Relaxed point defects in Al5PSi18C20N4 (P1)

Each is one defect in a periodic cell, named by the atoms that it adds and removes. Nearby atoms may have rearranged, and its site needn't be the most stable one. Unless it was free, the lattice is the bulk crystal's, which may come from another functional.

N in place of one Si atom (Al20C80N17P4Si71, charge +2, atomic moments summing to 0.5 μB), loosely relaxed in r2SCAN:
192
Lattice="0.0003 -12.3267 0.0004 10.6796 6.1631 -0.0032 -0.0042 -0.0006 15.1366" pbc="T T T"
Si 0.028 -9.254 0
Si 0.028 -3.085 -0.001
C 2.661 -4.62 1.836
C 8.01 -4.629 1.83
C 2.669 1.537 1.82
C 8.005 1.539 1.821
C 5.337 -9.243 1.888
C 2.662 -7.713 1.903
C 5.336 -3.089 1.888
C 10.674 -3.089 1.903
C 2.67 -1.542 1.887
C 8.007 -1.544 1.887
C 10.675 3.083 1.903
C 8.013 4.624 1.896
C 5.33 -6.168 1.98
C 0 -0.004 1.986
C 5.334 -0.004 1.965
C 10.669 -0.004 1.976
Si 1.767 -9.249 2.501
Si 4.448 -7.699 2.511
Si 1.753 -6.176 2.501
Si 7.096 -6.176 2.497
Si 4.462 -4.633 2.5
Si 9.81 -4.637 2.51
Si 1.768 -3.06 2.501
Si 7.113 -3.075 2.48
Si 4.459 -1.539 2.494
Si 9.788 -1.534 2.508
Si 1.768 -0.012 2.49
Si 7.099 -0.012 2.49
Si 4.472 1.534 2.483
Si 9.801 1.529 2.497
Si 7.113 3.092 2.48
Si 9.797 4.632 2.521
N 1.771 -9.285 4.295
N 4.438 -7.718 4.296
N 1.788 -6.155 4.286
N 7.133 -6.156 4.28
N 4.425 -4.61 4.282
N 9.787 -4.625 4.308
N 1.773 -3.058 4.296
N 7.128 -3.098 4.258
N 4.459 -1.565 4.272
N 9.782 -1.555 4.292
N 1.824 0.008 4.28
N 7.14 0.007 4.27
N 4.446 1.563 4.259
N 9.77 1.554 4.278
N 7.128 3.079 4.258
N 9.801 4.622 4.32
Al 3.603 -0.002 4.946
Al 0.899 -10.845 5.026
Al 3.558 -9.253 5.001
Al 0.887 -7.713 4.987
Al 6.225 -7.706 4.983
Al 3.561 -6.164 4.998
Al 8.89 -6.166 5.004
Al 0.88 -4.611 4.989
Al 6.218 -4.623 4.985
Al 3.56 -3.074 5.003
Al 8.898 -3.084 4.995
Al 0.907 -1.482 5.025
Al 6.241 -1.542 4.976
Al 8.907 -0.001 4.996
Al 6.234 1.541 4.977
Al 8.899 3.085 4.995
C 6.278 -1.55 6.945
C 3.833 -0.003 6.867
C 6.279 1.553 6.947
C 3.554 -9.269 6.969
C 0.893 -7.757 6.958
C 6.22 -7.71 6.954
C 3.555 -6.163 6.963
C 8.87 -6.165 6.977
C 0.892 -4.564 6.959
C 6.219 -4.618 6.957
C 3.558 -3.06 6.972
C 8.932 -3.098 6.964
C 8.925 0.002 6.963
C 8.936 3.102 6.963
C 0.957 -11.046 7.106
C 0.961 -1.279 7.1
Si 1.804 -9.285 7.625
Si 4.435 -7.701 7.573
Si 1.783 -6.162 7.567
Si 7.071 -6.163 7.577
Si 4.437 -4.624 7.57
Si 9.708 -4.649 7.623
Si 7.126 -3.097 7.57
Si 1.809 -3.034 7.622
Si 4.499 -1.561 7.571
Si 9.798 -1.543 7.577
Si 7.144 -0.001 7.565
Si 9.799 1.544 7.576
Si 4.499 1.56 7.571
Si 7.128 3.1 7.571
Si 9.719 4.653 7.62
N 1.361 0.008 7.749
C 1.697 0.003 9.23
C 1.761 -9.233 9.489
C 4.44 -7.706 9.476
C 1.764 -6.164 9.471
C 7.103 -6.166 9.48
C 4.44 -4.623 9.47
C 9.77 -4.619 9.49
C 1.761 -3.089 9.487
C 7.109 -3.08 9.469
C 4.445 -1.536 9.463
C 9.782 -1.54 9.478
C 7.113 -0.002 9.471
C 4.444 1.531 9.458
C 9.783 1.538 9.473
C 7.109 3.081 9.469
C 9.773 4.616 9.492
Si 2.654 -10.769 10.015
Si 2.658 -1.557 10.025
Si 5.326 -9.245 10.091
Si 2.663 -7.693 10.098
Si 7.974 -7.709 10.109
Si 5.318 -6.161 10.107
Si 10.596 -6.161 10.11
Si 2.662 -4.631 10.083
Si 7.972 -4.617 10.096
Si 5.326 -3.087 10.09
Si 10.66 -3.069 10.106
Si 8.002 -1.541 10.092
Si 5.337 -0.002 10.096
Si 10.668 0 10.104
Si 8.002 1.538 10.078
Si 10.662 3.064 10.103
C 2.647 -1.521 11.94
C 2.645 1.52 11.915
C 2.661 -7.707 11.994
C 5.326 -6.163 12.016
C 2.658 -4.621 11.967
C 7.998 -4.618 11.973
C 5.327 -3.086 11.981
C 10.665 -3.087 11.991
C 8.004 -1.544 11.991
C -0.002 0.001 11.999
C 5.33 0.001 12.004
C 10.669 0.001 12.013
C 8.002 1.543 11.965
C 5.327 3.072 11.981
C 10.665 3.074 11.989
C 8.002 4.617 11.998
Si 0.897 -10.777 12.606
Si 3.546 -9.264 12.573
Si 0.879 -7.716 12.631
Si 6.215 -7.719 12.628
Si 3.53 -6.153 12.613
Si 8.864 -6.153 12.605
Si 0.896 -4.619 12.618
Si 6.231 -4.616 12.617
Si 3.546 -3.087 12.573
Si 8.889 -3.089 12.601
Si 0.88 -1.559 12.616
Si 6.222 -1.554 12.62
Si 3.533 0.01 12.583
Si 8.872 0.01 12.605
Si 6.239 1.544 12.608
Si 8.889 3.066 12.599
C 0.979 -10.73 14.505
C 3.552 -9.309 14.518
C 0.889 -7.777 14.493
C 6.233 -7.774 14.489
C 3.436 -6.11 14.513
C 8.787 -6.111 14.503
C 0.975 -4.564 14.517
C 6.319 -4.567 14.513
C 3.553 -3.131 14.519
C 8.897 -3.139 14.535
C 0.893 -1.61 14.48
C 6.233 -1.613 14.482
C 3.438 0.051 14.487
C 8.779 0.052 14.503
C 6.319 1.598 14.505
C 8.897 3.025 14.534
P 2.648 -10.792 15.098
Si 2.617 -7.709 15.127
Si 7.964 -7.706 15.125
Al 5.334 -6.167 15.133
P 2.642 -4.621 15.109
P 7.99 -4.625 15.108
Si 5.364 -3.088 15.123
Si 2.621 -1.539 15.117
Si 7.96 -1.541 15.121
Al -0.001 -0.004 15.133
Al 5.335 -0.004 15.118
Al 10.672 -0.004 15.129
P 7.986 1.537 15.104
Si 5.364 3.074 15.123

N in place of one Si atom (Al20C80N17P4Si71, charge -2, atomic moments summing to 0.6 μB), loosely relaxed in r2SCAN:
192
Lattice="0.0003 -12.3267 0.0004 10.6796 6.1631 -0.0032 -0.0042 -0.0006 15.1366" pbc="T T T"
P 2.666 -10.773 0.014
Si 0.05 -9.26 0.004
Al 0.008 -6.175 0
Al 5.354 -6.158 0.001
Si 5.361 -3.078 -0.001
Al 0.077 -0.024 0.003
Al 5.324 0.001 -0.002
Si 5.373 3.088 0.003
N 1.576 -0.284 1.67
C 2.757 -10.633 1.769
C 2.662 -4.596 1.829
C 8.06 -4.646 1.827
C 2.48 -1.472 1.85
C 7.996 1.529 1.827
C 0.023 -9.256 1.899
C 5.366 -9.222 1.902
C 2.675 -7.667 1.897
C 5.294 -3.047 1.899
C 8.006 -1.544 1.89
C 10.652 3.038 1.895
C 8.035 4.631 1.898
C 5.348 -6.144 1.983
C 0.136 -0.126 1.978
C 5.31 0.015 1.975
C 10.67 -0.019 1.978
Si 1.811 -9.25 2.486
Si 4.46 -7.682 2.513
Si 1.76 -6.161 2.501
Si 7.121 -6.172 2.503
Si 9.928 -4.697 2.5
Si 4.457 -4.613 2.504
Si 1.733 -3.055 2.506
Si 7.109 -3.072 2.486
Si 9.798 -1.557 2.511
Si 4.341 -1.46 2.521
Si 7.073 -0.018 2.497
Si 9.79 1.504 2.505
Si 4.431 1.556 2.498
Si 7.124 3.1 2.492
Si 9.823 4.598 2.537
N 1.788 -9.243 4.265
N 4.448 -7.706 4.298
N 1.791 -6.152 4.282
N 7.146 -6.155 4.282
N 4.425 -4.603 4.285
N 9.79 -4.626 4.274
N 1.759 -3.104 4.275
N 7.117 -3.093 4.259
N 9.781 -1.562 4.292
N 4.422 -1.539 4.296
N 7.127 0.002 4.275
N 9.759 1.531 4.284
N 4.434 1.562 4.282
N 7.124 3.068 4.267
N 9.777 4.578 4.312
N 1.775 -0.015 4.5
Al 0.928 -10.839 4.989
Al 3.55 -9.25 5.005
Al 0.896 -7.718 4.988
Al 6.235 -7.705 4.992
Al 3.56 -6.16 5.005
Al 8.931 -6.175 4.999
Al 0.875 -4.623 5.001
Al 6.222 -4.625 4.991
Al 3.531 -3.063 5.005
Al 8.906 -3.104 4.995
Al 0.91 -1.5 5.009
Al 6.204 -1.539 4.982
Al 3.492 0.014 5.003
Al 8.894 -0.018 5.002
Al 6.205 1.536 4.989
Al 8.894 3.07 5.019
C 0.881 -10.763 6.983
C 3.559 -9.242 6.975
C 0.891 -7.701 6.959
C 6.233 -7.704 6.96
C 3.559 -6.162 6.97
C 8.905 -6.165 6.97
C 0.886 -4.627 6.967
C 6.228 -4.624 6.959
C 3.554 -3.079 6.974
C 8.895 -3.084 6.963
C 0.878 -1.562 6.994
C 6.23 -1.544 6.954
C 3.582 0.004 6.992
C 8.897 -0.005 6.965
C 6.231 1.542 6.96
C 8.894 3.075 6.979
Si 1.779 0 7.543
Si 1.774 -9.245 7.572
Si 4.45 -7.705 7.57
Si 1.776 -6.166 7.567
Si 7.124 -6.165 7.565
Si 4.447 -4.621 7.568
Si 9.797 -4.621 7.568
Si 1.771 -3.081 7.575
Si 7.119 -3.081 7.56
Si 4.448 -1.533 7.571
Si 9.79 -1.545 7.562
Si 7.115 -0.004 7.562
Si 4.451 1.536 7.573
Si 9.787 1.533 7.568
Si 7.118 3.078 7.567
Si 9.794 4.616 7.576
C 1.781 -9.238 9.48
C 4.455 -7.701 9.482
C 1.778 -6.165 9.479
C 7.119 -6.165 9.48
C 4.453 -4.625 9.476
C 9.789 -4.624 9.476
C 1.78 -3.086 9.481
C 7.118 -3.082 9.47
C 4.455 -1.544 9.483
C 9.792 -1.544 9.475
C 1.779 0 9.475
C 7.116 -0.004 9.476
C 4.456 1.544 9.48
C 9.789 1.532 9.471
C 7.119 3.083 9.474
C 9.788 4.621 9.485
Si 0.001 -9.25 10.09
Si 2.673 -7.704 10.091
Si -0.001 -6.167 10.099
Si 5.341 -6.162 10.101
Si 2.67 -4.624 10.078
Si 8.012 -4.622 10.077
Si -0.003 -3.09 10.083
Si 5.34 -3.085 10.089
Si 2.671 -1.541 10.085
Si 8.011 -1.545 10.086
Si 0.003 0.001 10.096
Si 5.337 0 10.099
Si 2.671 1.541 10.076
Si 8.008 1.538 10.073
Si 5.341 3.08 10.09
Si 8.013 4.62 10.091
C 2.675 -10.777 11.968
C 0.002 -9.252 11.989
C 2.677 -7.7 11.992
C -0.001 -6.166 12.016
C 5.344 -6.159 12.019
C 2.672 -4.621 11.969
C 8.014 -4.619 11.97
C 5.34 -3.088 11.99
C 2.674 -1.543 11.989
C 8.014 -1.546 11.994
C 0.004 0.002 12.007
C 5.338 0.002 12.014
C 8.008 1.541 11.967
C 5.345 3.081 11.986
C 10.672 3.064 11.972
C 8.017 4.619 11.996
Si 0.914 -10.78 12.621
Si 3.568 -9.248 12.596
Si 0.895 -7.721 12.629
Si 6.236 -7.715 12.63
Si 3.546 -6.15 12.611
Si 8.892 -6.153 12.608
Si 0.907 -4.62 12.612
Si 6.252 -4.613 12.621
Si 3.56 -3.092 12.594
Si 8.907 -3.094 12.597
Si 0.883 -1.566 12.602
Si 6.228 -1.553 12.625
Si 3.539 0.015 12.613
Si 8.882 0.008 12.604
Si 6.243 1.548 12.613
Si 8.9 3.067 12.592
C 0.875 -1.65 14.439
C 0.994 -10.724 14.512
C 3.575 -9.284 14.508
C 0.906 -7.776 14.492
C 6.253 -7.766 14.494
C 3.454 -6.103 14.51
C 8.81 -6.112 14.5
C 0.984 -4.576 14.514
C 6.336 -4.556 14.525
C 3.559 -3.136 14.521
C 8.913 -3.136 14.534
C 6.236 -1.606 14.49
C 3.439 0.059 14.502
C 8.785 0.05 14.505
C 6.319 1.601 14.514
C 8.898 3.017 14.532
Si 2.639 -7.702 15.134
Si 7.986 -7.697 15.13
P 2.655 -4.615 15.109
P 8.017 -4.633 15.111
Si 0.023 -3.1 15.131
Si 2.585 -1.52 15.103
Si 7.965 -1.545 15.125
P 7.984 1.534 15.11

C in place of one Al atom (Al19C81N16P4Si72, charge +1), loosely relaxed in r2SCAN:
192
Lattice="0.0003 -12.3267 0.0004 10.6796 6.1631 -0.0032 -0.0042 -0.0006 15.1366" pbc="T T T"
C 0.013 -12.316 0.025
Si 0.007 -9.288 0.011
Si 5.389 -3.095 -0.001
Si -0.001 -3.026 0.015
Si 2.603 -1.506 0.006
P 2.628 1.488 -0.002
Si 8.019 4.612 -0.004
C -0.001 -12.326 1.685
C 2.668 -4.624 1.829
C 8.012 -4.622 1.826
C 2.668 1.536 1.829
C 8.006 1.538 1.826
C 0.001 -9.239 1.897
C 5.333 -9.246 1.895
C 2.67 -7.705 1.893
C 8.004 -7.705 1.884
C 5.34 -3.09 1.896
C 2.671 -1.55 1.89
C 8.009 -1.539 1.892
C 10.677 3.079 1.895
C -0.001 -6.164 1.968
C 5.332 -6.167 1.974
C 5.334 -0.006 1.977
Si 9.809 -4.628 2.442
Si 1.763 -0.015 2.443
Si 9.789 4.63 2.448
Si 1.775 -9.231 2.494
Si 4.452 -7.696 2.518
Si 1.76 -6.174 2.504
Si 7.095 -6.174 2.497
Si 4.466 -4.636 2.508
Si 1.773 -3.078 2.495
Si 7.114 -3.067 2.492
Si 4.457 -1.536 2.514
Si 9.792 -1.526 2.511
Si 7.099 -0.011 2.506
Si 4.47 1.528 2.505
Si 9.804 1.527 2.499
Si 7.109 3.088 2.488
N 9.792 -4.644 4.217
N 1.759 0.007 4.218
N 9.801 4.646 4.228
N 1.783 -9.252 4.261
N 4.443 -7.714 4.295
N 1.797 -6.155 4.278
N 7.135 -6.154 4.27
N 4.431 -4.613 4.282
N 1.782 -3.092 4.262
N 7.124 -3.093 4.26
N 4.439 -1.554 4.291
N 9.787 -1.551 4.288
N 7.136 0.009 4.281
N 4.427 1.552 4.278
N 9.774 1.554 4.274
N 7.122 3.077 4.257
Al 0.885 -10.786 4.981
Al 3.555 -9.242 5.017
Al 0.892 -7.701 5
Al 6.229 -7.701 4.998
Al 3.564 -6.164 5.014
Al 8.904 -6.163 4.988
Al 0.884 -4.625 5.002
Al 6.223 -4.624 4.999
Al 3.554 -3.083 5.018
Al 8.903 -3.092 4.988
Al 0.889 -1.54 4.98
Al 6.23 -1.539 5.003
Al 3.551 -0.001 4.988
Al 8.904 0.001 5.013
Al 6.223 1.541 5.003
Al 8.901 3.095 4.986
C 0.889 -10.785 6.947
C 0.889 -1.538 6.946
C 3.557 -9.242 6.975
C 0.891 -7.702 6.962
C 6.23 -7.701 6.96
C 3.559 -6.162 6.973
C 8.9 -6.161 6.951
C 0.889 -4.62 6.964
C 6.228 -4.621 6.962
C 3.556 -3.081 6.976
C 8.9 -3.083 6.954
C 6.229 -1.54 6.967
C 3.555 0.001 6.956
C 8.9 0.002 6.974
C 6.227 1.544 6.967
C 8.899 3.087 6.954
Si 1.777 -9.245 7.567
Si 4.45 -7.702 7.574
Si 1.778 -6.163 7.572
Si 7.119 -6.163 7.565
Si 4.449 -4.624 7.573
Si 9.789 -4.623 7.556
Si 1.776 -3.079 7.568
Si 7.12 -3.083 7.567
Si 4.445 -1.54 7.573
Si 9.791 -1.541 7.569
Si 1.778 -0.001 7.559
Si 7.117 0 7.573
Si 4.445 1.541 7.571
Si 9.79 1.544 7.569
Si 7.119 3.087 7.567
Si 9.788 4.624 7.557
C 1.775 -9.245 9.477
C 4.451 -7.703 9.482
C 1.776 -6.164 9.482
C 7.118 -6.164 9.48
C 4.451 -4.624 9.476
C 9.791 -4.623 9.462
C 1.774 -3.078 9.478
C 7.12 -3.084 9.48
C 4.445 -1.54 9.491
C 9.792 -1.542 9.484
C 1.777 -0.002 9.472
C 7.115 -0.001 9.484
C 4.445 1.538 9.483
C 9.791 1.544 9.481
C 7.118 3.086 9.479
C 9.789 4.624 9.468
Si 2.66 -10.787 10.081
Si -0.002 -9.253 10.088
Si 2.67 -7.706 10.087
Si 0 -6.162 10.102
Si 5.337 -6.163 10.097
Si 2.669 -4.622 10.074
Si 8.015 -4.628 10.077
Si -0.002 -3.075 10.092
Si 5.338 -3.088 10.089
Si 2.661 -1.542 10.095
Si 8.011 -1.543 10.089
Si -0.002 0 10.07
Si 5.335 -0.001 10.102
Si 8.008 1.543 10.076
Si 5.335 3.08 10.088
Si 8.013 4.626 10.089
C -0.001 -12.324 11.972
C 2.65 -10.788 11.994
C -0.004 -9.262 12.005
C 2.67 -7.709 11.996
C 0.001 -6.159 12.03
C 5.337 -6.163 12.018
C 2.668 -4.618 11.969
C 8.024 -4.631 11.988
C -0.003 -3.069 12.014
C 5.338 -3.093 11.998
C 2.655 -1.542 12.026
C 8.012 -1.544 11.998
C 5.334 -0.001 12.023
C 8.008 1.544 11.971
C 5.332 3.076 11.997
C 8.02 4.629 12.014
Si 0.872 -10.816 12.617
Si 3.548 -9.26 12.592
Si 0.89 -7.727 12.621
Si 6.231 -7.715 12.621
Si 3.538 -6.153 12.6
Si 8.933 -6.157 12.608
Si 0.908 -4.602 12.61
Si 6.256 -4.626 12.607
Si 3.555 -3.095 12.593
Si 8.898 -3.089 12.596
Si 6.229 -1.558 12.623
Si 0.857 -1.507 12.638
Si 3.54 0.01 12.61
Si 8.88 0.011 12.604
Si 6.243 1.546 12.611
Si 8.895 3.068 12.597
C 3.518 -9.322 14.531
C 0.896 -7.823 14.49
C 6.267 -7.764 14.489
C 3.435 -6.109 14.507
C 6.377 -4.601 14.51
C 0.982 -4.494 14.514
C 3.538 -3.126 14.536
C 8.9 -3.123 14.538
C 6.239 -1.618 14.49
C 3.444 0.044 14.514
C 8.785 0.053 14.507
C 6.321 1.595 14.514
C 8.895 3.016 14.536
C 0.816 -10.953 14.603
C 9.079 -6.123 14.586
C 0.737 -1.357 14.591
Si 2.619 -7.712 15.131
Al 0.003 -6.16 15.12
Al 5.343 -6.171 15.131
P 2.65 -4.616 15.115
P 8.056 -4.613 15.13
Si 7.965 -1.534 15.129
Al 5.343 -0.009 15.133
P 7.99 1.532 15.112
Si 5.371 3.07 15.133

C in place of one P atom (Al20C81N16P3Si72, charge -1), loosely relaxed in r2SCAN:
192
Lattice="0.0003 -12.3267 0.0004 10.6796 6.1631 -0.0032 -0.0042 -0.0006 15.1366" pbc="T T T"
C 2.665 -10.786 1.684
C 2.667 -4.623 1.827
C 8.008 -4.625 1.824
C 8.006 1.537 1.825
C 2.669 -7.703 1.89
C 5.336 -3.084 1.898
C 10.677 -3.084 1.894
C 2.666 -1.54 1.889
C 8.01 -1.544 1.889
C 5.336 3.078 1.896
C 10.673 3.079 1.896
C 8.005 4.62 1.888
C 5.333 -6.167 1.976
C 10.669 -6.168 1.97
C 5.335 -0.006 1.973
C 10.672 -0.003 1.975
Si 1.788 -9.261 2.445
Si 1.77 0.016 2.45
Si 4.449 -7.701 2.506
Si 1.76 -6.179 2.493
Si 7.098 -6.175 2.495
Si 4.464 -4.633 2.499
Si 9.81 -4.633 2.495
Si 1.773 -3.066 2.483
Si 7.112 -3.073 2.485
Si 4.447 -1.529 2.505
Si 9.796 -1.538 2.506
Si 7.094 -0.013 2.491
Si 4.432 1.527 2.452
Si 9.803 1.529 2.499
Si 7.106 3.089 2.483
Si 9.791 4.634 2.505
N 1.788 -9.262 4.238
N 1.801 0.02 4.25
N 4.445 -7.713 4.29
N 1.798 -6.155 4.274
N 7.136 -6.155 4.275
N 4.43 -4.612 4.28
N 9.769 -4.612 4.278
N 1.782 -3.089 4.26
N 7.121 -3.091 4.261
N 4.443 -1.553 4.29
N 9.783 -1.552 4.29
N 7.136 0.007 4.273
N 4.419 1.55 4.252
N 9.77 1.551 4.28
N 7.12 3.073 4.259
N 9.782 4.612 4.289
Al 0.889 -10.786 4.981
Al 3.553 -9.249 4.994
Al 0.896 -7.711 4.98
Al 6.229 -7.704 4.991
Al 3.564 -6.166 5.005
Al 8.905 -6.163 5.004
Al 0.885 -4.623 4.995
Al 6.223 -4.623 4.994
Al 3.554 -3.079 5.009
Al 8.896 -3.081 5.008
Al 0.895 -1.529 4.978
Al 6.228 -1.539 4.991
Al 3.56 0.004 4.99
Al 8.903 -0.002 5.005
Al 6.212 1.539 4.979
Al 8.893 3.083 5.008
C 0.889 -10.783 6.953
C 3.559 -9.244 6.962
C 0.892 -7.703 6.952
C 6.231 -7.702 6.957
C 3.561 -6.162 6.968
C 8.9 -6.161 6.967
C 0.89 -4.62 6.962
C 6.229 -4.621 6.959
C 3.559 -3.08 6.971
C 8.898 -3.08 6.97
C 0.892 -1.538 6.951
C 6.23 -1.539 6.957
C 3.56 0.002 6.959
C 8.899 0.001 6.969
C 6.227 1.542 6.951
C 8.898 3.084 6.971
Si 1.779 -9.244 7.564
Si 4.449 -7.705 7.57
Si 1.78 -6.166 7.569
Si 7.119 -6.164 7.568
Si 4.45 -4.623 7.571
Si 9.792 -4.623 7.569
Si 1.779 -3.078 7.569
Si 7.118 -3.08 7.568
Si 4.449 -1.538 7.57
Si 9.792 -1.541 7.57
Si 1.779 0.001 7.565
Si 7.116 0 7.568
Si 4.449 1.54 7.566
Si 9.79 1.54 7.57
Si 7.116 3.082 7.567
Si 9.792 4.625 7.569
C 1.778 -9.243 9.469
C 4.452 -7.705 9.479
C 1.779 -6.167 9.481
C 7.117 -6.165 9.477
C 4.452 -4.624 9.474
C 9.793 -4.624 9.473
C 1.778 -3.077 9.476
C 7.117 -3.08 9.472
C 4.451 -1.538 9.479
C 9.794 -1.542 9.481
C 1.777 0 9.475
C 7.114 -0.001 9.48
C 4.452 1.539 9.469
C 9.792 1.539 9.474
C 7.114 3.082 9.474
C 9.793 4.626 9.48
Si 0.003 -12.322 10.11
Si 0.004 -9.252 10.098
Si 2.673 -7.712 10.097
Si 0 -6.164 10.103
Si 5.338 -6.165 10.1
Si 2.67 -4.621 10.078
Si 8.012 -4.622 10.076
Si -0.001 -3.083 10.092
Si 5.338 -3.083 10.088
Si 2.673 -1.535 10.098
Si 8.011 -1.543 10.09
Si 5.332 0.002 10.109
Si 2.67 1.542 10.076
Si 8.008 1.541 10.078
Si 5.332 3.076 10.095
Si 8.01 4.62 10.089
C 0.004 -12.318 12.028
C 2.671 -10.782 11.951
C 0.004 -9.258 12
C 2.676 -7.714 12.005
C 0 -6.163 12.018
C 5.338 -6.163 12.014
C 2.671 -4.617 11.97
C 8.011 -4.621 11.967
C -0.003 -3.087 11.991
C 5.338 -3.087 11.988
C 2.674 -1.535 12.007
C 8.013 -1.547 11.998
C 5.33 0.003 12.027
C 8.009 1.542 11.969
C 5.328 3.072 11.997
C 8.01 4.619 11.996
Si 3.544 -9.284 12.636
Si 0.892 -7.722 12.631
Si 6.222 -7.725 12.625
Si 3.54 -6.156 12.607
Si 8.887 -6.153 12.606
Si 0.906 -4.616 12.612
Si 6.247 -4.616 12.61
Si 3.559 -3.085 12.598
Si 8.908 -3.098 12.596
Si 0.889 -1.551 12.632
Si 6.224 -1.551 12.626
Si 8.882 0.009 12.604
Si 6.243 1.546 12.617
Si 8.899 3.069 12.594
Si 0.943 -10.778 12.663
Si 3.522 0.042 12.654
C 0.897 -7.772 14.493
C 6.216 -7.791 14.49
C 3.445 -6.118 14.506
C 8.793 -6.112 14.507
C 0.982 -4.564 14.514
C 6.324 -4.565 14.512
C 8.921 -3.152 14.533
C 3.561 -3.122 14.533
C 0.89 -1.614 14.493
C 6.23 -1.603 14.493
C 8.788 0.051 14.505
C 6.327 1.595 14.515
C 8.898 3.023 14.533
C 1.13 -10.734 14.564
C 3.494 -9.419 14.574
C 3.38 0.185 14.554
Al 0.042 -12.298 15.122
C 2.65 -10.779 15.11
Si 0.082 -9.286 15.128
Si 2.631 -7.751 15.121
Si 7.957 -7.709 15.121
Al 0.004 -6.171 15.13
Al 5.337 -6.171 15.127
P 2.651 -4.623 15.107
P 7.997 -4.628 15.104
Si 0.028 -3.085 15.134
Si 5.366 -3.084 15.13
Si 2.621 -1.475 15.121
Si 7.969 -1.543 15.121
Al 5.292 0.018 15.122
P 7.988 1.534 15.106
Si 5.32 3.045 15.129
